Relaxed structures: Fm-3m LiF(100) on P4/nmm LaCuOS(102)

6 cells of LiF(100) on 1 of LaCuOS(102), with [001] along [010]; the film is strained by −0.1% and −2.5% in the plane and +1.1% along its normal. The learned potential PET-MAD placed the film on the substrate, for up to three pairs of terminations. DFT then relaxed up to 6 Å on each side of the interface, with the rest of the substrate held and the rest of the film rigid, and the same atoms of each slab alone.

The interface (14 Cu, 54 F, 14 La, 54 Li, 14 O and 14 S atoms), relaxed in r2SCAN+rVV10:
164
Lattice="3.9645 0 0 0 11.5979 0 0 0 50.4" pbc="T T F"
O 0 1.165 6.638
Cu 0.004 7.125 7.218
S 0.002 9.42 7.238
La 3.963 3.402 7.322
La 1.979 0.236 7.423
S 1.986 5.981 7.497
O 1.982 2.492 8.104
Cu 1.983 8.502 8.222
O 0 3.828 9.567
Cu 0.002 9.699 9.585
S 0.006 0.429 10.086
La 3.962 6.136 10.163
La 1.981 2.91 10.463
S 1.986 8.666 10.559
O 1.982 5.188 11.011
Cu 1.984 11.006 10.987
Cu 0 0.756 12.455
O 0 6.555 12.455
S 0 3.095 12.98
La 0 8.835 13.036
La 1.982 5.631 13.32
S 1.982 11.371 13.376
Cu 1.982 2.112 13.902
O 1.982 7.911 13.902
Cu 0 3.467 15.348
O 0 9.266 15.348
S 0 5.806 15.873
La 0 11.545 15.929
La 1.982 8.342 16.214
S 1.982 2.483 16.27
Cu 1.982 4.822 16.795
O 1.982 10.621 16.795
O 0 0.378 18.241
Cu 0 6.177 18.241
La 0 2.657 18.823
S 0 8.516 18.767
La 1.982 11.052 19.107
S 1.982 5.194 19.163
O 1.982 1.733 19.688
Cu 1.982 7.532 19.688
O 0.001 3.109 21.133
Cu 0 8.89 21.146
S 0.002 11.225 21.592
La 0.001 5.379 21.701
La 1.982 2.164 21.989
S 1.984 7.871 22.06
Cu 1.984 10.207 22.539
O 1.984 4.47 22.592
Cu 0.006 11.461 23.956
O 0.002 5.801 24.086
S 0.005 2.315 24.64
La 0.002 8.09 24.658
La 1.984 4.91 24.872
S 1.988 10.523 24.885
Cu 1.987 1.228 24.983
O 1.986 7.215 25.451
Li 1.992 7.363 27.398
Li 0.015 1.496 27.527
F 1.996 5.276 27.54
F 1.995 1.509 27.635
F 0.011 7.33 27.579
Li 1.997 11.126 27.586
F 0.014 3.49 27.72
F 0.013 11.172 27.735
F 1.996 9.229 27.807
Li 2 3.364 27.869
Li 0.012 5.407 27.851
Li 0.018 9.293 27.888
F 0.014 1.527 29.727
Li 1.996 1.467 29.719
Li 0.015 3.418 29.742
F 1.996 3.452 29.743
F 0.014 5.384 29.723
Li 0.013 7.324 29.741
F 1.995 7.273 29.732
Li 1.997 9.23 29.729
Li 0.013 11.202 29.694
Li 1.996 5.395 29.781
F 0.014 9.229 29.775
F 1.996 11.177 29.752
Li 0.013 1.5 31.749
F 0.014 3.449 31.749
Li 1.996 11.169 31.739
F 1.996 1.515 31.752
Li 1.996 3.43 31.762
Li 0.014 5.375 31.772
F 1.996 5.37 31.753
F 0.014 7.299 31.755
Li 1.996 7.314 31.756
F 1.996 9.233 31.758
Li 0.014 9.25 31.754
F 0.014 11.178 31.757
F 0.014 1.508 33.765
Li 1.996 1.508 33.765
Li 0.014 3.441 33.765
F 1.996 3.441 33.765
F 0.014 5.374 33.765
Li 1.996 5.374 33.765
Li 0.014 7.307 33.765
F 1.996 7.307 33.765
F 0.014 9.24 33.765
Li 1.996 9.24 33.765
Li 0.014 11.173 33.765
F 1.996 11.173 33.765
Li 0.014 1.508 35.77
F 1.996 1.508 35.77
F 0.014 3.441 35.77
Li 1.996 3.441 35.77
Li 0.014 5.374 35.77
F 1.996 5.374 35.77
F 0.014 7.307 35.77
Li 1.996 7.307 35.77
Li 0.014 9.24 35.77
F 1.996 9.24 35.77
F 0.014 11.173 35.77
Li 1.996 11.173 35.77
F 0.014 1.508 37.776
Li 1.996 1.508 37.776
Li 0.014 3.441 37.776
F 1.996 3.441 37.776
F 0.014 5.374 37.776
Li 1.996 5.374 37.776
Li 0.014 7.307 37.776
F 1.996 7.307 37.776
F 0.014 9.24 37.776
Li 1.996 9.24 37.776
Li 0.014 11.173 37.776
F 1.996 11.173 37.776
Li 0.014 1.508 39.782
F 1.996 1.508 39.782
F 0.014 3.441 39.782
Li 1.996 3.441 39.782
Li 0.014 5.374 39.782
F 1.996 5.374 39.782
F 0.014 7.307 39.782
Li 1.996 7.307 39.782
Li 0.014 9.24 39.782
F 1.996 9.24 39.782
F 0.014 11.173 39.782
Li 1.996 11.173 39.782
F 0.016 1.508 41.79
Li 2.002 1.508 41.799
Li 0.02 3.441 41.799
F 1.998 3.441 41.79
F 0.016 5.374 41.79
Li 2.002 5.374 41.799
Li 0.02 7.307 41.799
F 1.998 7.307 41.79
F 0.016 9.24 41.79
Li 2.002 9.24 41.799
Li 0.02 11.173 41.799
F 1.998 11.173 41.79
Li 0.017 1.506 43.751
F 1.999 1.509 43.833
F 0.017 3.442 43.833
Li 2 3.439 43.751
Li 0.017 5.372 43.751
F 1.999 5.375 43.833
F 0.017 7.308 43.833
Li 2 7.305 43.751
Li 0.017 9.238 43.751
F 1.999 9.241 43.833
F 0.017 11.174 43.833
Li 2 11.171 43.751

The strained slab of Fm-3m LiF(100) alone (54 F and 54 Li atoms), relaxed in r2SCAN+rVV10:
108
Lattice="3.9645 0 0 0 11.5979 0 0 0 30.24" pbc="T T F"
Li 0.021 1.513 7.131
F 2.003 1.513 7.072
F 0.021 3.446 7.072
Li 2.004 3.446 7.131
Li 0.022 5.378 7.13
F 2.003 5.379 7.071
F 0.021 7.312 7.071
Li 2.004 7.31 7.132
Li 0.021 9.244 7.13
F 2.003 9.245 7.071
F 0.021 11.178 7.071
Li 2.005 11.176 7.13
F 0.02 1.513 9.101
Li 2.002 1.513 9.087
Li 0.02 3.446 9.09
F 2.003 3.446 9.101
F 0.02 5.38 9.101
Li 2.003 5.378 9.09
Li 0.02 7.312 9.089
F 2.003 7.312 9.101
F 0.02 9.245 9.101
Li 2.002 9.244 9.089
Li 0.02 11.177 9.089
F 2.003 11.178 9.101
Li 0.02 1.512 11.106
F 2.002 1.514 11.107
F 0.02 3.447 11.108
Li 2.001 3.446 11.109
Li 0.02 5.379 11.108
F 2.002 5.38 11.108
F 0.02 7.313 11.108
Li 2.001 7.312 11.107
Li 0.019 9.245 11.108
F 2.002 9.246 11.108
F 0.02 11.179 11.108
Li 2.002 11.178 11.108
F 0.019 1.515 13.116
Li 2.001 1.515 13.116
Li 0.019 3.448 13.116
F 2.001 3.448 13.116
F 0.019 5.381 13.116
Li 2.001 5.381 13.116
Li 0.019 7.314 13.116
F 2.001 7.314 13.116
F 0.019 9.247 13.116
Li 2.001 9.247 13.116
Li 0.019 11.18 13.116
F 2.001 11.18 13.116
Li 0.019 1.515 15.122
F 2.001 1.515 15.122
F 0.019 3.448 15.122
Li 2.001 3.448 15.122
Li 0.019 5.381 15.122
F 2.001 5.381 15.122
F 0.019 7.314 15.122
Li 2.001 7.314 15.122
Li 0.019 9.247 15.122
F 2.001 9.247 15.122
F 0.019 11.18 15.122
Li 2.001 11.18 15.122
F 0.019 1.515 17.127
Li 2.001 1.515 17.127
Li 0.019 3.448 17.127
F 2.001 3.448 17.127
F 0.019 5.381 17.127
Li 2.001 5.381 17.127
Li 0.019 7.314 17.127
F 2.001 7.314 17.127
F 0.019 9.247 17.127
Li 2.001 9.247 17.127
Li 0.019 11.18 17.127
F 2.001 11.18 17.127
Li 0.019 1.515 19.133
F 2.001 1.515 19.133
F 0.019 3.448 19.133
Li 2.001 3.448 19.133
Li 0.019 5.381 19.133
F 2.001 5.381 19.133
F 0.019 7.314 19.133
Li 2.001 7.314 19.133
Li 0.019 9.247 19.133
F 2.001 9.247 19.133
F 0.019 11.18 19.133
Li 2.001 11.18 19.133
F 0.02 1.515 21.141
Li 2.006 1.514 21.15
Li 0.024 3.447 21.15
F 2.003 3.448 21.141
F 0.02 5.381 21.141
Li 2.006 5.38 21.15
Li 0.024 7.313 21.15
F 2.003 7.314 21.141
F 0.02 9.247 21.141
Li 2.006 9.246 21.15
Li 0.024 11.179 21.15
F 2.003 11.18 21.141
Li 0.022 1.512 23.102
Li 2.004 3.446 23.102
Li 0.022 5.378 23.102
Li 2.004 7.311 23.102
Li 0.022 9.245 23.102
Li 2.004 11.178 23.102
F 2.004 1.515 23.184
F 0.021 3.448 23.184
F 2.004 5.381 23.184
F 0.021 7.314 23.184
F 2.004 9.247 23.184
F 0.021 11.18 23.184
